Relaxed point defects in Lu2Ru2O7 (Fd-3m)

Each is one defect in a periodic cell, named by the atoms that it adds and removes. Nearby atoms may have rearranged, and its site needn't be the most stable one. Unless it was free, the lattice is the bulk crystal's, which may come from another functional.

One interstitial Li atom (LiLu16O56Ru16, net moment 0.1 μB), relaxed in r2SCAN with the lattice free:
89
Lattice="0.0042 10.071 0.0032 5.0315 -5.0302 10.0568 20.1381 0.0149 20.115" pbc="T T T"
Lu 5.019 -0.013 5.037
Ru 2.574 2.529 5.017
Lu 2.553 7.55 5.037
O 3.792 3.778 5.916
O 3.444 1.255 6.288
O 6.285 1.255 6.283
O 4.127 6.296 6.284
O 3.774 -1.26 6.654
Ru 5.043 7.558 7.544
Lu 5.023 2.492 7.563
O 6.297 6.296 8.418
O 5.931 -1.25 8.789
O 8.808 1.603 8.803
O 6.662 3.78 8.793
O 6.298 1.263 9.164
Ru 5.045 0.007 10.043
Lu 5.039 5.036 10.026
Lu 7.572 7.543 10.034
Lu 10.061 0.01 10.067
Ru 7.55 2.527 10.055
O 8.808 3.786 10.943
O 6.294 -3.778 11.285
O 6.288 -0.894 11.307
O 8.467 1.266 11.314
O 11.341 1.253 11.329
O 6.295 3.422 11.308
O 11.329 4.149 11.316
O 9.153 6.301 11.309
O 8.808 -1.254 11.673
Lu 7.55 -5.019 12.562
Ru 7.552 -0.004 12.571
Lu 10.053 2.517 12.56
Ru 10.068 7.561 12.551
O 11.324 6.305 13.453
O 8.814 -3.431 13.82
O 10.966 -1.233 13.8
O 8.809 0.924 13.827
O 8.809 3.786 13.822
O 11.691 3.79 13.83
O 11.329 1.269 14.202
Lu 12.426 -2.483 15.03
Ru 10.069 0.02 15.084
Ru 12.568 2.538 15.084
Li 15.147 7.525 15.136
O 13.838 3.785 15.974
O 11.331 -0.886 16.327
O 13.501 1.275 16.333
O 11.328 3.42 16.344
O 14.216 6.344 16.3
O 13.855 -1.252 16.744
Ru 12.593 -0.004 17.594
Lu 15.111 2.522 17.621
Ru 17.619 5.043 17.602
Lu 12.607 5.062 17.591
Ru 15.103 -2.501 17.653
O 16.37 6.3 18.51
O 16.725 3.783 18.849
O 16.007 -1.243 18.863
O 13.847 0.92 18.853
O 13.851 3.794 18.853
O 16.36 1.266 19.219
Ru 15.106 0.007 20.117
Ru 17.607 2.525 20.097
Lu 17.636 7.556 20.126
O 18.865 3.801 20.996
O 18.53 1.27 21.355
O 16.363 3.413 21.362
O 19.238 6.306 21.366
O 18.88 -1.244 21.731
Lu 20.089 2.55 22.464
Ru 17.621 0.004 22.63
Lu 17.639 5.054 22.628
Ru 20.149 7.582 22.608
O 21.395 6.315 23.511
O 18.86 -3.408 23.86
O 21.037 -1.246 23.873
O 18.881 0.906 23.878
O 18.949 3.731 23.949
O 21.803 3.794 23.886
O 21.355 1.319 24.262
Lu 20.098 -4.85 25.097
Ru 20.135 -0.039 25.135
O 21.403 -3.746 26.4
O 21.4 -0.885 26.397
O 21.366 3.417 26.359
Lu 22.657 5.048 27.649
O 23.908 -3.417 28.903
O 23.916 0.929 28.912
O 23.909 3.787 28.909
